Relaxed point defects in Hg3ZnSe4 (I-42m)

Each is one defect in a periodic cell, named by the atoms that it adds and removes. Nearby atoms may have rearranged, and its site needn't be the most stable one. Unless it was free, the lattice is the bulk crystal's, which may come from another functional.

One Se vacancy (Hg18Se23Zn6, charge +2), relaxed in r2SCAN:
47
Lattice="3.0256 -9.0769 -6.0397 3.0256 9.0769 -6.0397 9.0769 -3.0256 6.0397" pbc="T T T"
Hg 6.093 -3.091 -9.042
Se 7.466 -4.698 -7.48
Se 4.63 -1.425 -7.534
Se 10.613 -1.42 -7.428
Se 4.65 4.578 -7.442
Hg 9.031 -3.138 -6.058
Zn 6.02 -6.074 -6.047
Zn 5.669 -0.381 -5.669
Se 13.464 -1.468 -4.677
Se 4.588 7.419 -4.676
Se 7.518 -7.417 -4.639
Se 4.69 -4.571 -4.637
Se 10.696 -4.623 -4.608
Se 7.507 -1.447 -4.605
Se 10.708 1.39 -4.59
Se 4.617 1.457 -4.605
Se 7.442 4.637 -4.594
Hg 6.421 -9.405 -3.422
Hg 2.689 -5.679 -3.44
Hg 9.15 -6.075 -3.002
Hg 12.034 -2.988 -2.995
Hg 2.984 0.018 -3.027
Hg 9.022 0.052 -3.002
Hg 6.106 2.966 -2.982
Hg 12.125 3.038 -2.958
Hg 9.069 6.069 -2.964
Hg 6.039 -2.987 -2.948
Se 7.738 -4.396 -1.467
Se 10.522 -7.679 -1.434
Se 4.435 -1.566 -1.426
Se 10.459 -1.584 -1.433
Se 1.598 1.634 -1.447
Se 7.689 1.623 -1.378
Se 10.496 4.447 -1.419
Zn 9.068 -9.059 -0.061
Hg 12.082 -6.023 -0.051
Zn 3.055 -3.028 -0.055
Zn 9.105 -3 0.027
Hg 6.094 -0.012 -0.018
Hg 12.022 -0.016 -0.018
Zn 9.108 3.05 0.038
Hg 6.438 -5.674 0.389
Se 10.494 -4.461 1.434
Se 7.638 -1.629 1.439
Se 10.509 1.615 1.436
Hg 9.065 -0.004 2.966
Hg 9.102 -2.994 5.952

One Se vacancy (Hg18Se23Zn6, charge -2), loosely relaxed in r2SCAN:
47
Lattice="3.0256 -9.0769 -6.0397 3.0256 9.0769 -6.0397 9.0769 -3.0256 6.0397" pbc="T T T"
Hg 6.009 -0.089 -11.989
Hg 6.202 -2.975 -9.157
Hg 6.343 2.262 -8.759
Hg 8.492 0.575 -8.673
Se 10.48 -1.182 -7.649
Se 7.504 -4.64 -7.503
Se 4.614 -1.418 -7.543
Se 4.927 4.455 -7.517
Hg 8.766 2.472 -6.496
Hg 9.154 -2.957 -6.212
Zn 12.004 0.013 -6.1
Zn 6.068 -5.991 -5.991
Hg 3.037 -3.104 -6.024
Zn 6.109 6.012 -5.993
Zn 5.701 -0.281 -5.737
Se 13.486 -1.369 -4.764
Se 10.696 -4.567 -4.677
Se 7.646 4.575 -4.722
Se 7.525 -1.372 -4.632
Se 4.617 1.484 -4.563
Se 10.743 1.49 -4.608
Se 4.779 7.558 -4.599
Se 7.4 -7.462 -4.537
Se 4.576 -4.688 -4.546
Hg 9.018 -5.919 -3.065
Hg 6.137 -3.121 -3.071
Hg 12.115 -2.872 -3.117
Hg 6.235 3.134 -3.071
Hg 9.177 0.135 -3.022
Hg 8.958 6.106 -3.004
Hg 2.958 0.007 -2.943
Hg 12.249 2.847 -2.94
Se 10.452 -7.613 -1.481
Se 4.481 -1.626 -1.458
Se 10.528 4.439 -1.507
Se 7.677 -4.412 -1.363
Se 10.528 -1.566 -1.412
Se 1.592 1.642 -1.374
Se 7.645 1.601 -1.374
Hg 12.162 0.11 -0.127
Zn 9.1 -3.001 0.011
Zn 9.119 3.071 -0.028
Hg 5.95 0.005 0.065
Se 10.52 -4.451 1.437
Se 7.668 -1.575 1.442
Se 10.543 1.645 1.41
Hg 9.092 0.029 3.035

One Se vacancy (Hg18Se23Zn6, charge -1, atomic moments summing to 0.7 μB), relaxed in r2SCAN:
47
Lattice="3.0256 -9.0769 -6.0397 3.0256 9.0769 -6.0397 9.0769 -3.0256 6.0397" pbc="T T T"
Hg 6.02 -0.051 -11.986
Hg 6.176 -2.969 -9.156
Hg 6.57 2.569 -8.751
Hg 8.646 0.627 -8.686
Se 10.544 -1.233 -7.618
Se 4.841 4.496 -7.553
Se 7.498 -4.633 -7.512
Se 4.591 -1.459 -7.515
Hg 8.799 2.634 -6.511
Hg 9.14 -2.976 -6.191
Zn 6.086 -6.011 -6.026
Zn 12.063 -0.05 -6.046
Zn 6.047 6.029 -6.005
Zn 5.669 -0.346 -5.701
Se 10.717 -4.566 -4.661
Se 10.648 1.444 -4.694
Se 7.563 4.543 -4.747
Se 7.437 -7.461 -4.579
Se 4.621 -4.657 -4.59
Se 7.516 -1.399 -4.618
Se 13.609 -1.32 -4.58
Se 4.6 1.457 -4.575
Se 4.784 7.606 -4.534
Hg 9.066 -5.958 -3.079
Hg 12.128 -2.897 -3.089
Hg 8.987 6.063 -3.056
Hg 6.107 -3.075 -3.036
Hg 2.957 0.012 -2.954
Hg 9.142 0.1 -3.004
Hg 12.151 2.888 -3.028
Hg 6.184 3.079 -3.046
Se 10.442 -7.663 -1.469
Se 10.532 4.458 -1.49
Se 7.655 -4.46 -1.394
Se 4.444 -1.63 -1.444
Se 10.491 -1.601 -1.419
Se 1.585 1.638 -1.384
Se 7.653 1.604 -1.374
Hg 12.133 0.072 -0.122
Hg 12.056 -6.138 0
Zn 9.068 -3.038 0.012
Hg 5.977 -0.019 0.032
Zn 9.123 3.074 -0.025
Se 10.498 -4.462 1.436
Se 7.659 -1.595 1.433
Se 10.539 1.639 1.406
Hg 9.097 0.027 3.017

One interstitial Se atom (Hg18Se25Zn6, charge -2), relaxed in r2SCAN:
49
Lattice="3.0256 -9.0769 -6.0397 3.0256 9.0769 -6.0397 9.0769 -3.0256 6.0397" pbc="T T T"
Hg 5.933 -2.984 -9.283
Se 7.359 -4.64 -7.648
Se 4.867 4.618 -7.617
Se 10.522 -1.294 -7.515
Se 7.466 1.358 -7.483
Se 4.63 -1.549 -7.435
Hg 3.366 2.876 -6.17
Zn 6.057 -6.056 -6.133
Hg 8.768 -3.103 -6.062
Zn 6.079 -0.097 -6.085
Hg 9.014 2.842 -5.936
Zn 11.98 -0.384 -5.703
Se 11.146 -3.78 -5.39
Se 4.677 7.556 -4.679
Se 7.542 -7.224 -4.622
Se 4.783 -4.619 -4.604
Se 4.732 1.295 -4.591
Se 7.507 4.683 -4.645
Se 7.432 -1.434 -4.537
Se 10.624 1.303 -4.455
Se 13.552 -1.667 -4.351
Se 11.373 -6.577 -3.726
Hg 6.154 -8.916 -3.197
Hg 3.136 -6.129 -3.237
Hg 6.092 3.084 -3.089
Hg 2.958 0.013 -3.013
Hg 11.751 -3.457 -2.898
Hg 5.968 -2.963 -2.897
Hg 9.061 -0.061 -2.857
Hg 9.008 6.179 -2.91
Hg 9.189 -5.847 -2.676
Se 10.551 4.437 -1.616
Se 1.528 1.666 -1.475
Se 7.617 1.651 -1.445
Se 7.553 -4.439 -1.281
Se 10.496 -1.714 -1.347
Se 4.461 -1.469 -1.349
Se 10.215 -7.846 -0.85
Hg 12.005 6.04 -0.062
Hg 12.084 -6.247 -0.021
Zn 3.033 -2.984 -0.029
Zn 9.061 3.07 -0.027
Zn 9.029 -3.024 0.116
Hg 6.101 0.148 0.184
Se 10.903 1.615 0.932
Se 10.538 -4.459 1.406
Se 7.648 -1.567 1.49
Hg 9.178 -6.112 3.009
Hg 8.872 0.146 3.257

One interstitial Hg atom (Hg19Se24Zn6, charge +2), relaxed in r2SCAN:
49
Lattice="3.0256 -9.0769 -6.0397 3.0256 9.0769 -6.0397 9.0769 -3.0256 6.0397" pbc="T T T"
Hg 6.053 -2.995 -9.049
Hg 8.921 0.004 -8.898
Se 4.673 -1.367 -7.474
Se 7.476 -4.551 -7.385
Se 10.721 -1.313 -7.448
Se 7.409 1.509 -7.404
Se 4.571 4.609 -7.424
Hg 3.134 -2.98 -6.057
Hg 3.125 -8.995 -5.979
Zn 6.04 -5.926 -5.954
Hg 9.114 -2.916 -6.048
Zn 6.046 0.039 -6.022
Zn 6.007 5.969 -6.012
Se 10.748 -4.557 -4.678
Se 10.802 1.485 -4.665
Se 13.584 -1.391 -4.597
Se 7.514 -1.33 -4.609
Se 4.592 1.398 -4.607
Se 7.465 4.572 -4.617
Se 4.682 7.472 -4.588
Se 4.639 -4.546 -4.537
Se 7.385 -7.249 -4.343
Hg 6.397 -3.15 -3.122
Hg 2.986 -0.068 -3.109
Hg 9.274 0.009 -3.149
Hg 5.787 3.137 -3.085
Hg 2.998 -5.97 -3.006
Hg 12.163 -3.005 -3.041
Hg 12.108 3.056 -2.962
Hg 9.454 -6 -2.943
Hg 8.833 5.944 -2.886
Se 4.398 -1.842 -1.565
Se 7.879 1.881 -1.648
Se 10.493 -1.63 -1.45
Se 10.65 -7.704 -1.398
Se 7.775 -4.523 -1.414
Se 1.793 1.585 -1.358
Se 10.61 4.599 -1.433
Zn 9.182 -9.052 0.021
Hg 6.097 -6.062 -0.015
Zn 9.167 -3.092 0.001
Hg 12.051 -0.031 -0.011
Hg 7.612 0.063 -0.003
Zn 9.243 3.172 -0.013
Hg 4.613 -0.023 0.085
Se 10.522 -4.532 1.402
Se 10.518 1.637 1.432
Se 7.812 -1.791 1.613
Hg 9.288 -0.032 3.129

One interstitial Zn atom (Hg18Se24Zn7, charge +2), relaxed in r2SCAN:
49
Lattice="3.0256 -9.0769 -6.0397 3.0256 9.0769 -6.0397 9.0769 -3.0256 6.0397" pbc="T T T"
Hg 8.973 0.026 -9.11
Hg 6.159 -2.899 -8.887
Se 10.649 -1.312 -7.474
Se 7.437 1.431 -7.452
Se 4.644 4.697 -7.463
Se 7.49 -4.642 -7.408
Se 4.565 -1.403 -7.41
Hg 9.112 -2.949 -6.056
Hg 3.227 2.986 -6.082
Zn 6.029 -6.038 -5.995
Hg 15.07 -2.943 -6.005
Zn 6.044 0.017 -6.035
Zn 12.094 0.03 -6.015
Zn 6.056 6.065 -5.991
Se 4.632 -4.604 -4.606
Se 10.638 -4.601 -4.607
Se 7.421 -1.443 -4.633
Se 13.521 -1.332 -4.571
Se 4.617 1.347 -4.55
Se 10.706 1.469 -4.607
Se 7.527 4.635 -4.638
Se 4.573 7.467 -4.632
Se 7.437 -7.417 -4.55
Hg 12.247 -3.125 -3.16
Hg 9.013 0.056 -3.212
Hg 5.863 3.207 -3.2
Hg 3.059 -5.98 -2.981
Hg 9.068 -6.016 -2.984
Hg 6.059 -3.045 -3.003
Hg 2.961 -0.046 -2.959
Hg 8.881 5.96 -2.826
Se 10.46 -7.624 -1.401
Se 7.661 -4.416 -1.408
Se 4.424 -1.645 -1.433
Se 10.449 -1.54 -1.406
Se 1.632 1.598 -1.374
Se 7.667 1.591 -1.374
Se 10.509 4.48 -1.395
Hg 6.09 -6.089 -0.077
Zn 9.075 -3.052 0.035
Hg 5.813 0.036 -0.004
Zn 9.054 0.024 0.004
Zn 9.087 3.106 0.045
Hg 12.054 -6.08 0.054
Se 10.488 -4.439 1.444
Se 7.656 -1.534 1.413
Se 10.492 1.567 1.421
Hg 9.06 -6.007 3.033
Hg 9.067 -0.002 3.203

Se in place of one Zn atom (Hg18Se25Zn5, charge +2), relaxed in r2SCAN:
48
Lattice="3.0256 -9.0769 -6.0397 3.0256 9.0769 -6.0397 9.0769 -3.0256 6.0397" pbc="T T T"
Hg 6.157 -3.081 -9.14
Se 7.446 -4.658 -7.454
Se 4.613 -1.457 -7.509
Se 10.702 -1.425 -7.458
Se 7.525 1.496 -7.537
Se 4.641 4.654 -7.461
Hg 9.15 -3.108 -6.14
Zn 6.052 -6.089 -6.023
Se 6.068 0.015 -6.007
Zn 6.053 6.059 -6.023
Se 7.473 -7.473 -4.606
Se 10.685 -4.667 -4.605
Se 4.649 -4.649 -4.621
Se 13.538 -1.435 -4.649
Se 10.698 1.412 -4.617
Se 4.551 1.498 -4.557
Se 7.46 4.64 -4.607
Se 4.626 7.499 -4.646
Se 7.529 -1.545 -4.525
Hg 6.13 -9.163 -3.071
Hg 2.924 -5.981 -3.092
Hg 12.039 -2.961 -3.11
Hg 9.079 -6.08 -3.017
Hg 2.932 -0.083 -2.958
Hg 9.139 0.049 -2.982
Hg 12.087 3.04 -3.014
Hg 5.933 -3.11 -2.91
Hg 6.134 3.062 -2.949
Se 10.497 -7.671 -1.434
Se 7.682 -4.45 -1.442
Se 4.438 -1.588 -1.393
Se 10.498 -1.635 -1.421
Se 1.611 1.632 -1.445
Se 7.668 1.586 -1.403
Se 10.486 4.438 -1.429
Hg 12.004 0.098 -0.113
Zn 9.086 -9.073 0.001
Zn 9.055 -3.025 0.005
Hg 6.058 0.005 0.028
Zn 9.093 3.023 0.007
Hg 12.04 -6.123 0.076
Hg 6.121 -5.975 0.089
Se 10.486 -4.449 1.408
Se 7.655 -1.612 1.419
Se 10.479 1.613 1.456
Hg 6.071 -3.027 3.008
Hg 9.047 -0.014 3.007
Hg 9.077 -3.019 5.956

Hg in place of one Se atom (Hg19Se23Zn6, charge -2), loosely relaxed in r2SCAN:
48
Lattice="3.0256 -9.0769 -6.0397 3.0256 9.0769 -6.0397 9.0769 -3.0256 6.0397" pbc="T T T"
Hg 6.1 -2.96 -9.066
Se 10.37 -1.076 -7.656
Se 7.555 -4.586 -7.543
Se 4.605 -1.412 -7.467
Se 4.945 4.365 -7.535
Hg 7.122 1.295 -6.972
Hg 9.191 -2.902 -6.188
Zn 11.979 -0.029 -6.156
Zn 6.157 -5.94 -6.083
Hg 3.158 3.012 -6.098
Zn 6.111 5.899 -5.989
Zn 5.773 -0.282 -5.617
Se 13.429 -1.467 -4.788
Se 7.594 -7.414 -4.736
Se 10.757 -4.555 -4.711
Se 4.705 -4.465 -4.726
Se 4.67 7.412 -4.704
Se 7.622 4.607 -4.591
Se 7.474 -1.581 -4.482
Se 10.813 1.364 -4.522
Se 4.475 1.346 -4.375
Hg 5.316 -8.257 -3.504
Hg 3.321 -6.321 -3.379
Hg 9.153 -5.972 -3.123
Hg 9.111 -0.008 -3.063
Hg 6.151 3.027 -3.106
Hg 12.102 -2.926 -3.004
Hg 12.279 2.84 -2.888
Hg 8.838 6.248 -2.878
Hg 6.066 -3.169 -2.824
Hg 2.852 0.014 -2.727
Se 10.455 4.396 -1.604
Se 10.437 -7.676 -1.488
Se 7.874 -4.427 -1.379
Se 7.691 1.575 -1.432
Se 4.442 -1.663 -1.35
Se 10.521 -1.593 -1.346
Se 1.488 1.703 -1.254
Hg 6.193 -6.237 -0.242
Hg 11.987 -6.007 -0.13
Zn 9.134 3.035 -0.052
Hg 6.136 -0.076 0.005
Hg 11.972 5.849 0.004
Zn 9.148 -3.016 0.134
Se 10.576 1.627 1.376
Se 10.532 -4.477 1.547
Se 7.675 -1.637 1.525
Hg 9.139 0.067 2.989

Zn in place of one Se atom (Hg18Se23Zn7, charge +2), loosely relaxed in r2SCAN:
48
Lattice="3.0256 -9.0769 -6.0397 3.0256 9.0769 -6.0397 9.0769 -3.0256 6.0397" pbc="T T T"
Hg 6.202 -2.948 -9.086
Se 4.69 4.635 -7.561
Se 7.424 -4.677 -7.499
Se 4.577 -1.483 -7.508
Se 10.684 -1.49 -7.378
Zn 6.157 3.016 -6.122
Zn 6.052 -6.098 -6.041
Hg 9.011 -3.182 -6.048
Zn 12.12 0.002 -5.983
Zn 5.922 6.117 -5.981
Zn 5.683 -0.368 -5.727
Se 10.51 1.428 -4.78
Se 4.729 1.596 -4.797
Se 4.652 -4.692 -4.65
Se 7.517 -1.414 -4.659
Se 4.544 7.652 -4.671
Se 7.532 -7.414 -4.6
Se 10.744 -4.544 -4.586
Se 7.365 4.627 -4.603
Se 13.658 -1.112 -4.409
Hg 6.424 -9.38 -3.265
Hg 6.104 -3.069 -3.128
Hg 12.239 -2.857 -3.09
Hg 9.207 -5.996 -2.993
Hg 9.125 -0.018 -3.021
Hg 6.111 2.94 -2.819
Hg 2.694 -0.336 -2.68
Hg 3.999 -6.213 -2.578
Se 10.472 -7.786 -1.513
Se 7.685 -4.441 -1.468
Se 1.568 1.644 -1.455
Se 4.503 -1.702 -1.411
Se 10.487 -1.64 -1.438
Se 7.751 1.571 -1.354
Se 10.622 4.392 -1.375
Hg 5.913 -6.122 -0.371
Hg 11.833 0.28 -0.261
Hg 12.06 -6.238 -0.135
Hg 5.986 0.043 -0.067
Hg 11.838 -11.808 -0.005
Zn 9.061 -3.054 0.027
Zn 9.087 3.085 0.066
Se 10.557 -4.499 1.33
Se 7.577 -1.663 1.369
Se 10.506 1.685 1.491
Hg 8.915 -6.021 2.745
Hg 9.074 -0.082 2.83
Hg 6.205 -3.035 3.153

Zn in place of one Se atom (Hg18Se23Zn7, charge +4), relaxed in r2SCAN:
48
Lattice="3.0256 -9.0769 -6.0397 3.0256 9.0769 -6.0397 9.0769 -3.0256 6.0397" pbc="T T T"
Hg 6.254 -2.993 -9.078
Se 7.442 -4.684 -7.472
Se 4.684 -1.477 -7.544
Se 10.615 -1.461 -7.427
Se 4.597 4.596 -7.427
Hg 3.174 -3.192 -6.183
Hg 3.131 -8.97 -6.077
Zn 6.047 -6.124 -6.049
Hg 9.069 -3.216 -6.036
Zn 5.704 -0.384 -5.705
Zn 5.68 3.266 -5.735
Se 7.541 -1.466 -4.682
Se 13.488 -1.462 -4.69
Se 4.677 7.472 -4.72
Se 7.561 -7.404 -4.633
Se 4.723 -4.667 -4.597
Se 10.743 -4.639 -4.616
Se 10.676 1.344 -4.646
Se 4.609 1.454 -4.647
Se 7.402 4.556 -4.635
Hg 6.51 -9.397 -3.414
Hg 2.669 -5.681 -3.411
Hg 9.039 -0.035 -3.066
Hg 9.202 -6.059 -2.998
Hg 12.182 -3.065 -3.043
Hg 6.115 -3.015 -3.049
Hg 2.714 -0.209 -2.809
Hg 6.08 2.855 -2.697
Se 10.517 -7.708 -1.453
Se 7.743 -4.415 -1.5
Se 10.473 -1.714 -1.549
Se 4.541 -1.56 -1.505
Se 1.583 1.702 -1.508
Se 7.81 1.523 -1.364
Se 10.618 4.398 -1.37
Zn 9.077 -9.087 -0.082
Zn 3.122 -2.933 -0.134
Zn 9.144 -3.065 -0.01
Hg 6.067 0.032 -0.006
Hg 11.582 -0.044 0.005
Zn 9.123 3.04 0.03
Hg 6.416 -5.72 0.283
Se 10.621 -4.524 1.305
Se 7.643 -1.68 1.355
Se 10.52 1.702 1.53
Hg 8.905 -5.855 2.763
Hg 8.978 0.007 2.874
Hg 6.363 -2.816 3.32

Zn in place of one Se atom (Hg18Se23Zn7, charge -2), loosely relaxed in r2SCAN:
48
Lattice="3.0256 -9.0769 -6.0397 3.0256 9.0769 -6.0397 9.0769 -3.0256 6.0397" pbc="T T T"
Hg 6.1 -2.929 -9.095
Se 10.439 -1.129 -7.65
Se 7.526 -4.556 -7.52
Se 4.898 4.386 -7.515
Se 4.646 -1.393 -7.424
Zn 7.036 1.349 -7.273
Hg 9.146 -2.867 -6.15
Hg 8.992 2.512 -6.245
Zn 6.137 -5.955 -6.084
Zn 12.007 -0.036 -6.126
Hg 3.108 3.018 -6.079
Zn 6.091 5.919 -5.979
Zn 5.895 -0.022 -5.75
Se 7.628 -7.385 -4.753
Se 13.435 -1.504 -4.768
Se 4.695 -4.514 -4.677
Se 10.715 -4.548 -4.683
Se 7.626 4.583 -4.636
Se 4.733 7.476 -4.641
Se 7.434 -1.485 -4.518
Se 10.824 1.36 -4.512
Se 4.488 1.405 -4.384
Hg 3.29 -6.361 -3.374
Hg 5.531 -8.208 -3.294
Hg 9.117 -5.925 -3.052
Hg 6.133 3.09 -3.081
Hg 12.116 -2.985 -2.976
Hg 9.122 -0.015 -3.039
Hg 6.164 -3.152 -2.859
Hg 12.271 2.878 -2.896
Hg 8.871 6.199 -2.944
Hg 2.91 -0.018 -2.789
Se 10.465 4.412 -1.562
Se 10.45 -7.674 -1.475
Se 4.452 -1.686 -1.38
Se 10.495 -1.626 -1.351
Se 7.686 1.597 -1.434
Se 7.717 -4.554 -1.273
Se 1.526 1.674 -1.297
Hg 12.044 -6.029 -0.112
Hg 6.124 -0.086 -0.048
Zn 9.106 3.055 -0.035
Hg 12.045 5.855 0.005
Zn 9.099 -3.075 0.089
Se 10.546 1.648 1.397
Se 10.532 -4.484 1.517
Se 7.68 -1.632 1.493
Hg 9.128 0.043 2.997

Zn in place of one Se atom (Hg18Se23Zn7, charge +1, atomic moments summing to 0.7 μB), relaxed in r2SCAN:
48
Lattice="3.0256 -9.0769 -6.0397 3.0256 9.0769 -6.0397 9.0769 -3.0256 6.0397" pbc="T T T"
Hg 6.136 -2.999 -9.047
Hg 6.689 2.574 -8.748
Se 7.457 -4.658 -7.473
Se 4.585 -1.452 -7.49
Se 4.674 4.68 -7.465
Se 10.706 -1.462 -7.397
Hg 8.771 2.605 -6.675
Zn 6.126 3.016 -6.198
Zn 6.043 -6.054 -6.039
Hg 9 -3.062 -6.04
Zn 12.142 0.003 -5.965
Zn 5.949 6.166 -5.955
Zn 5.68 -0.352 -5.692
Se 10.551 1.46 -4.81
Se 4.74 1.622 -4.752
Se 7.446 4.646 -4.686
Se 7.578 -7.365 -4.63
Se 4.618 -4.72 -4.596
Se 10.729 -4.546 -4.617
Se 7.491 -1.403 -4.568
Se 4.582 7.639 -4.569
Se 13.656 -1.235 -4.459
Hg 6.478 -9.262 -3.256
Hg 6.164 -3.187 -3.09
Hg 12.181 -2.898 -3.082
Hg 9.199 -5.909 -2.95
Hg 9.2 0.077 -3.047
Hg 6.227 3.112 -2.876
Hg 2.773 -0.267 -2.749
Se 10.474 -7.718 -1.461
Se 10.48 -1.624 -1.454
Se 1.59 1.648 -1.46
Se 7.637 -4.51 -1.359
Se 4.497 -1.698 -1.44
Se 7.737 1.585 -1.386
Se 10.586 4.395 -1.402
Hg 11.859 0.222 -0.194
Hg 12.121 -6.203 -0.063
Hg 5.999 0.023 -0.099
Hg 11.969 -11.939 0.008
Zn 9.063 -3.033 -0.008
Zn 9.084 3.067 0.043
Se 10.557 -4.461 1.345
Se 7.604 -1.627 1.364
Se 10.469 1.676 1.505
Hg 8.93 -6.018 2.763
Hg 9.015 -0.038 2.935
Hg 6.189 -3.032 3.101

Zn in place of one Se atom (Hg18Se23Zn7, charge -1, atomic moments summing to 0.6 μB), relaxed in r2SCAN:
48
Lattice="3.0256 -9.0769 -6.0397 3.0256 9.0769 -6.0397 9.0769 -3.0256 6.0397" pbc="T T T"
Hg 6.088 -2.955 -9.071
Se 10.439 -1.104 -7.647
Se 4.897 4.371 -7.551
Se 7.536 -4.558 -7.511
Se 4.684 -1.353 -7.437
Zn 7.216 1.348 -7.228
Hg 9.193 -2.89 -6.17
Zn 6.141 -5.962 -6.092
Hg 3.083 3.036 -6.095
Zn 6.103 5.934 -6.057
Hg 8.932 2.626 -5.959
Zn 5.937 -0.101 -5.709
Se 13.442 -1.475 -4.762
Se 7.556 -7.42 -4.713
Se 10.706 -4.572 -4.665
Se 4.691 -4.538 -4.687
Se 4.669 7.423 -4.711
Se 7.579 4.666 -4.583
Se 7.49 -1.514 -4.507
Se 10.829 1.338 -4.498
Se 4.557 1.432 -4.455
Hg 5.412 -8.382 -3.414
Hg 3.314 -6.384 -3.332
Hg 9.066 -5.934 -3.049
Hg 12.101 -2.981 -2.996
Hg 9.115 -0.018 -2.996
Hg 6.142 3.084 -3.05
Hg 6.124 -3.156 -2.875
Hg 2.939 0.008 -2.866
Hg 12.263 2.899 -2.904
Hg 8.919 6.245 -2.911
Se 10.46 4.413 -1.568
Se 10.487 -7.633 -1.486
Se 4.455 -1.646 -1.416
Se 7.678 1.597 -1.418
Se 7.643 -4.585 -1.27
Se 10.49 -1.65 -1.347
Se 1.558 1.666 -1.344
Zn 9.013 -9.083 -0.12
Hg 12.072 -6.015 -0.069
Hg 6.103 -0.071 -0.016
Zn 9.11 3.054 -0.029
Hg 12.029 5.912 -0.035
Zn 9.063 -3.102 0.064
Se 10.552 1.643 1.393
Se 10.524 -4.477 1.497
Se 7.68 -1.63 1.477
Hg 9.119 0.041 2.99

One Zn vacancy (Hg48Se64Zn15, charge -2), relaxed in r2SCAN:
127
Lattice="0 -12.1025 -12.0794 -12.1025 0 -12.0794 12.1025 0 -12.0794" pbc="T T T"
Hg 0.003 -12.101 -36.067
Hg 2.961 -11.976 -33.145
Se 1.318 -10.782 -31.531
Hg 2.946 -9.156 -30.304
Hg -2.944 -9.149 -29.99
Se -1.274 -10.826 -28.91
Se 4.61 -10.706 -28.788
Se 1.402 -7.497 -28.786
Hg -2.929 -11.977 -27.256
Hg -0.124 -9.181 -27.246
Hg -6.033 -9.083 -27.176
Hg 6.001 -9.117 -27.2
Hg -3.015 -6.068 -27.175
Hg 2.989 -6.098 -27.202
Se -4.442 -10.519 -25.593
Se 1.617 -10.497 -25.626
Se 7.653 -10.494 -25.598
Se -1.58 -7.659 -25.591
Se 4.457 -7.647 -25.584
Se 1.611 -4.454 -25.597
Zn -3.019 -9.082 -24.196
Zn 3.024 -9.093 -24.199
Hg 6.06 -12.086 -24.109
Hg -6.043 -6.056 -24.112
Hg 0.026 -6.057 -24.112
Hg 6.054 -6.053 -24.095
Se -7.66 -10.489 -22.755
Se -1.604 -10.5 -22.758
Se -1.609 -4.444 -22.753
Se 4.438 -10.479 -22.729
Se 10.473 -10.47 -22.694
Se -4.424 -7.676 -22.742
Se 1.636 -7.676 -22.731
Se 7.677 -7.676 -22.735
Se 4.43 -4.431 -22.735
Se 1.635 -1.633 -22.695
Hg -3.023 -12.093 -21.144
Hg -11.969 -9.137 -21.073
Hg -6.064 -9.075 -21.138
Hg -0.011 -9.08 -21.146
Hg 6.097 -9.116 -21.098
Hg -9.077 -6.064 -21.133
Hg 9.114 -6.097 -21.097
Hg -3.024 -6.04 -21.136
Hg 2.988 -6.008 -21.099
Hg -6.036 -3.021 -21.14
Hg -0.124 -2.958 -21.067
Hg 6.005 -2.987 -21.101
Hg -2.957 -0.123 -21.064
Se -4.621 -10.674 -19.552
Se -1.426 -7.482 -19.551
Se 4.626 -7.48 -19.57
Se 7.482 -4.621 -19.571
Se 1.433 -10.673 -19.55
Se 7.517 -10.69 -19.534
Se -7.474 -7.478 -19.542
Se 10.695 -7.513 -19.538
Se -4.627 -4.63 -19.546
Se 1.414 -4.592 -19.536
Se 4.59 -1.413 -19.535
Se -1.317 -1.322 -19.447
Zn -6.075 -12.095 -18.151
Zn -12.088 -6.079 -18.152
Zn 6.059 -6.055 -18.179
Zn -0.006 -6.028 -18.15
Hg -2.949 -2.951 -18.23
Zn -6.02 -0.012 -18.151
Hg -3.035 -9.068 -18.068
Hg 3.042 -9.066 -18.064
Zn -6.044 -6.059 -18.132
Hg -9.056 -3.041 -18.068
Hg 9.069 -3.038 -18.063
Hg 2.957 -2.96 -17.912
Se 1.288 -1.286 -16.828
Se -1.403 -10.698 -16.699
Se 4.651 -10.703 -16.703
Se -4.643 -7.461 -16.676
Se 1.404 -7.46 -16.702
Se 7.464 -7.461 -16.716
Se -7.449 -4.652 -16.679
Se -1.398 -4.611 -16.71
Se 4.652 -4.65 -16.716
Se 10.707 -4.648 -16.703
Se -4.607 -1.406 -16.708
Se 7.46 -1.404 -16.703
Hg 0.12 -2.927 -15.173
Hg 2.935 -0.135 -15.168
Hg 3.023 -12.086 -15.082
Hg 0.012 -9.081 -15.08
Hg -2.989 -6.002 -15.122
Hg 3.019 -6.034 -15.097
Hg -6.007 -2.989 -15.119
Hg 6.04 -3.024 -15.096
Hg 12.089 -3.022 -15.08
Hg 9.081 -0.014 -15.082
Se 1.592 -10.513 -13.487
Se -1.607 -7.648 -13.518
Se 4.461 -7.645 -13.527
Se -4.454 -4.456 -13.504
Se 7.653 -4.459 -13.523
Se 1.588 -4.445 -13.515
Se -7.649 -1.607 -13.517
Se -1.609 -1.609 -13.547
Se 4.456 -1.589 -13.509
Se 10.517 -1.588 -13.487
Zn -3.007 -9.092 -12.099
Zn 3.041 -9.071 -12.122
Zn -9.089 -3.012 -12.099
Zn -3.01 -3.019 -12.12
Zn 3.039 -3.036 -12.117
Zn 9.081 -3.039 -12.119
Hg 0.008 -0.004 -12.137
Hg -0.015 -6.047 -12.037
Hg -6.045 -0.02 -12.034
Se 1.623 -7.662 -10.68
Se -1.627 -4.435 -10.65
Se 4.439 -4.439 -10.661
Se -4.428 -1.633 -10.652
Se 1.618 -1.617 -10.682
Se 7.675 -1.62 -10.675
Hg 0.012 -3.02 -9.068
Hg 3.02 -0.012 -9.066
Se 1.431 -4.621 -7.471
Se -1.426 -1.43 -7.47
Se 4.626 -1.429 -7.473
Zn 0.009 -0.005 -6.07
Se 1.415 -1.414 -4.618
